Relaxed surfaces of Al2BeO4 (Pnma)

Miller indices refer to the conventional cell with roughly a = 9.4 Å, b = 5.5 Å, c = 4.4 Å. A slab's termination, or an adsorbate's site, needn't be the most stable one. Unless it was free, the lattice is the bulk crystal's, which may come from another functional.

A (100) slab (8 Al, 4 Be and 16 O atoms), relaxed in r2SCAN:
28
Lattice="4.4223 0 0 0 5.4731 0 0 0 22.8987" pbc="T T F"
O 3.273 2.819 7.529
O 3.273 5.39 7.529
Al 2.464 1.368 7.563
Be 2.519 4.105 8.091
O 1.018 4.105 8.37
O 1.035 1.368 8.48
Al 0.006 2.803 9.071
Al 0.006 5.406 9.071
O 3.286 4.105 9.727
O 3.423 1.368 9.88
Be 1.883 1.368 10.117
O 1.096 0.098 10.675
O 1.096 2.639 10.675
Al 2.164 4.105 11.205
Al 4.376 1.368 11.694
O 3.307 2.834 12.224
O 3.307 5.375 12.224
Be 4.094 4.105 12.782
O 1.212 4.105 13.019
O 1.075 1.368 13.172
Al 2.217 0.067 13.828
Al 2.217 2.67 13.828
O 3.246 4.105 14.419
O 3.229 1.368 14.529
Be 0.308 1.368 14.807
Al 0.253 4.105 15.335
O 1.062 0.083 15.369
O 1.062 2.654 15.369

A (100) slab with OH added as an adsorbate (16 Al, 8 Be, 1 H and 33 O atoms, net moment 1 μB), relaxed in r2SCAN with the first 28 atoms held:
58
Lattice="4.4223 5.4731 0 -4.4223 5.4731 0 0 0 22.8987" pbc="T T F"
O -1.149 2.819 6.279
O -1.149 5.39 6.279
O 3.273 5.39 6.279
Al -1.958 6.841 6.313
Al 2.464 6.841 6.313
O -1.149 8.292 6.279
Be -1.903 4.105 6.841
Be 2.519 4.105 6.841
O 1.018 4.105 7.12
O 1.018 9.578 7.12
O 1.035 1.368 7.23
O 1.035 6.841 7.23
Al 0.006 2.803 7.821
Al 0.006 5.406 7.821
Al 0.006 8.276 7.821
Al 0.006 10.879 7.821
O -1.136 4.105 8.477
O 3.286 4.105 8.477
O -0.999 1.368 8.63
O -0.999 6.841 8.63
Be -2.539 6.841 8.867
Be 1.883 6.841 8.867
O 1.096 2.639 9.425
O -3.326 5.571 9.425
O 1.096 5.571 9.425
O 1.096 8.112 9.425
Al -2.258 4.105 9.955
Al 2.164 4.105 9.955
Al -0.058 1.373 10.44
Al -0.053 6.835 10.442
O -1.117 2.829 10.988
O -1.115 5.38 10.992
O 3.314 5.382 10.981
O -1.107 8.298 10.981
Be -0.323 4.103 11.643
Be -0.334 9.579 11.556
O 1.241 4.105 11.675
O -3.209 4.102 11.771
O 1.065 1.359 11.919
O 1.059 6.848 11.93
Al 2.158 2.719 12.566
Al -2.202 5.513 12.576
Al 2.151 5.488 12.586
Al 2.222 8.161 12.577
O -1.123 4.101 13.157
O 3.262 4.102 13.17
O 3.22 6.808 13.261
O -1.199 6.872 13.26
Be 0.32 1.384 13.555
Be 0.325 6.815 13.592
O 1.02 2.714 14.022
O 1.017 5.486 14.051
O -3.353 5.566 14.107
O 1.073 8.116 14.126
Al 0.261 9.577 14.113
Al 0.074 4.099 14.515
O -0.589 4.137 16.088
H -1.085 3.413 16.466

A (100) slab (16 Al, 8 Be and 32 O atoms), relaxed in r2SCAN with the first 28 atoms held:
56
Lattice="4.4223 5.4731 0 -4.4223 5.4731 0 0 0 22.8987" pbc="T T F"
O -1.149 2.819 6.279
O -1.149 5.39 6.279
O 3.273 5.39 6.279
Al -1.958 6.841 6.313
Al 2.464 6.841 6.313
O -1.149 8.292 6.279
Be -1.903 4.105 6.841
Be 2.519 4.105 6.841
O 1.018 4.105 7.12
O 1.018 9.578 7.12
O 1.035 1.368 7.23
O 1.035 6.841 7.23
Al 0.006 2.803 7.821
Al 0.006 5.406 7.821
Al 0.006 8.276 7.821
Al 0.006 10.879 7.821
O -1.136 4.105 8.477
O 3.286 4.105 8.477
O -0.999 1.368 8.63
O -0.999 6.841 8.63
Be -2.539 6.841 8.867
Be 1.883 6.841 8.867
O 1.096 2.639 9.425
O -3.326 5.571 9.425
O 1.096 5.571 9.425
O 1.096 8.112 9.425
Al -2.258 4.105 9.955
Al 2.164 4.105 9.955
Al -0.046 1.368 10.446
Al -0.046 6.842 10.446
O -1.117 2.834 10.975
O -1.117 5.376 10.975
O 3.307 5.375 10.977
O -1.115 8.308 10.977
Be -0.329 4.105 11.534
Be -0.328 9.578 11.53
O -3.211 4.105 11.771
O 1.211 4.105 11.774
O 1.074 1.369 11.925
O 1.073 6.84 11.925
Al -2.208 5.54 12.58
Al 2.215 5.539 12.583
Al -2.208 8.143 12.583
Al 2.214 8.142 12.579
O -1.179 4.105 13.172
O 3.241 4.105 13.177
O -1.195 6.84 13.283
O 3.227 6.842 13.283
Be 0.306 1.368 13.562
Be 0.306 6.841 13.562
O 1.061 2.654 14.124
Al 0.25 4.105 14.089
O -3.362 5.555 14.123
O 1.061 5.556 14.124
O 1.06 8.127 14.123
Al 0.249 9.578 14.091

A (100) slab with OH added as an adsorbate (16 Al, 8 Be, 1 H and 33 O atoms, net moment 1 μB), relaxed in HSE06+D4 with the first 28 atoms held:
58
Lattice="4.4223 5.4731 0 -4.4223 5.4731 0 0 0 22.8987" pbc="T T F"
O -1.149 2.819 6.279
O -1.149 5.39 6.279
O 3.273 5.39 6.279
Al -1.958 6.841 6.313
Al 2.464 6.841 6.313
O -1.149 8.292 6.279
Be -1.903 4.105 6.841
Be 2.519 4.105 6.841
O 1.018 4.105 7.12
O 1.018 9.578 7.12
O 1.035 1.368 7.23
O 1.035 6.841 7.23
Al 0.006 2.803 7.821
Al 0.006 5.406 7.821
Al 0.006 8.276 7.821
Al 0.006 10.879 7.821
O -1.136 4.105 8.477
O 3.286 4.105 8.477
O -0.999 1.368 8.63
O -0.999 6.841 8.63
Be -2.539 6.841 8.867
Be 1.883 6.841 8.867
O 1.096 2.639 9.425
O -3.326 5.571 9.425
O 1.096 5.571 9.425
O 1.096 8.112 9.425
Al -2.258 4.105 9.955
Al 2.164 4.105 9.955
Al -0.075 1.371 10.412
Al -0.039 6.822 10.422
O -1.094 8.302 10.94
O -1.125 2.834 10.968
O -1.116 5.371 10.981
O 3.305 5.371 10.952
Be -0.329 9.591 11.503
Be -0.328 4.092 11.609
O 1.233 4.079 11.676
O -3.217 4.108 11.772
O 1.056 1.368 11.893
O 1.046 6.837 11.901
Al -2.186 8.158 12.452
Al -2.184 5.526 12.553
Al 2.137 5.492 12.579
Al 2.215 8.125 12.552
O -1.129 4.077 13.139
O 3.233 4.088 13.139
O 3.191 6.796 13.238
O -1.244 6.877 13.272
Be 0.26 1.296 13.396
Be 0.289 6.824 13.517
O 0.923 2.734 13.922
O 0.975 5.495 14.025
Al 0.267 9.574 14.016
O -3.376 5.578 14.06
O 1.053 8.112 14.079
Al -0.022 4.205 14.521
O -0.567 4.028 16.109
H -1.133 3.31 16.38

A (100) slab (16 Al, 8 Be and 32 O atoms), relaxed in HSE06+D4 with the first 28 atoms held:
56
Lattice="4.4223 5.4731 0 -4.4223 5.4731 0 0 0 22.8987" pbc="T T F"
O -1.149 2.819 6.279
O -1.149 5.39 6.279
O 3.273 5.39 6.279
Al -1.958 6.841 6.313
Al 2.464 6.841 6.313
O -1.149 8.292 6.279
Be -1.903 4.105 6.841
Be 2.519 4.105 6.841
O 1.018 4.105 7.12
O 1.018 9.578 7.12
O 1.035 1.368 7.23
O 1.035 6.841 7.23
Al 0.006 2.803 7.821
Al 0.006 5.406 7.821
Al 0.006 8.276 7.821
Al 0.006 10.879 7.821
O -1.136 4.105 8.477
O 3.286 4.105 8.477
O -0.999 1.368 8.63
O -0.999 6.841 8.63
Be -2.539 6.841 8.867
Be 1.883 6.841 8.867
O 1.096 2.639 9.425
O -3.326 5.571 9.425
O 1.096 5.571 9.425
O 1.096 8.112 9.425
Al -2.258 4.105 9.955
Al 2.164 4.105 9.955
Al -0.046 1.368 10.427
Al -0.046 6.841 10.427
O -1.113 2.837 10.952
O -1.113 5.373 10.952
O 3.309 5.373 10.952
O -1.113 8.31 10.952
Be -0.329 4.105 11.507
Be -0.329 9.578 11.507
O -3.211 4.105 11.747
O 1.211 4.105 11.747
O 1.082 1.368 11.89
O 1.082 6.841 11.89
Al -2.196 5.543 12.542
Al 2.226 5.543 12.542
Al -2.196 8.139 12.542
Al 2.226 8.139 12.542
O -1.169 4.105 13.127
O 3.254 4.105 13.127
O -1.18 6.841 13.233
O 3.242 6.841 13.233
Be 0.32 1.368 13.506
Be 0.32 6.841 13.506
Al 0.274 4.105 14.016
Al 0.274 9.578 14.016
O 1.071 2.651 14.07
O -3.351 5.558 14.07
O 1.071 5.558 14.07
O 1.071 8.124 14.07

A (100) slab with OH added as an adsorbate (16 Al, 8 Be, 1 H and 33 O atoms, net moment 1 μB), relaxed in HSE06+D4 with the first 28 atoms held:
58
Lattice="4.4223 5.4731 0 -4.4223 5.4731 0 0 0 22.8987" pbc="T T F"
O -1.149 2.819 6.279
O -1.149 5.39 6.279
O 3.273 5.39 6.279
Al -1.958 6.841 6.313
Al 2.464 6.841 6.313
O -1.149 8.292 6.279
Be -1.903 4.105 6.841
Be 2.519 4.105 6.841
O 1.018 4.105 7.12
O 1.018 9.578 7.12
O 1.035 1.368 7.23
O 1.035 6.841 7.23
Al 0.006 2.803 7.821
Al 0.006 5.406 7.821
Al 0.006 8.276 7.821
Al 0.006 10.879 7.821
O -1.136 4.105 8.477
O 3.286 4.105 8.477
O -0.999 1.368 8.63
O -0.999 6.841 8.63
Be -2.539 6.841 8.867
Be 1.883 6.841 8.867
O 1.096 2.639 9.425
O -3.326 5.571 9.425
O 1.096 5.571 9.425
O 1.096 8.112 9.425
Al -2.258 4.105 9.955
Al 2.164 4.105 9.955
Al -0.058 1.369 10.422
Al -0.044 6.835 10.417
O -1.114 2.836 10.964
O -1.112 5.391 10.979
O 3.315 5.371 10.96
O -1.109 8.283 10.981
Be -0.339 9.573 11.536
Be -0.322 4.108 11.621
O 1.24 4.127 11.645
O -3.212 4.083 11.739
O -3.325 6.83 11.867
O 1.023 6.852 11.949
Al 2.118 2.753 12.496
Al -2.232 5.481 12.495
Al 2.182 5.499 12.583
Al 2.258 8.148 12.567
O -1.114 4.112 13.108
O 3.281 4.089 13.132
O 3.227 6.811 13.239
O -1.15 6.869 13.206
Be 0.318 1.395 13.475
Be 0.426 6.804 13.619
O 1.056 2.697 13.964
O 1.036 5.464 14.041
O -3.312 5.581 14.027
O 1.077 8.132 14.125
Al 0.289 9.599 14.062
Al 0.097 4.069 14.47
O -0.618 4.094 16.01
H -1.055 3.341 16.396
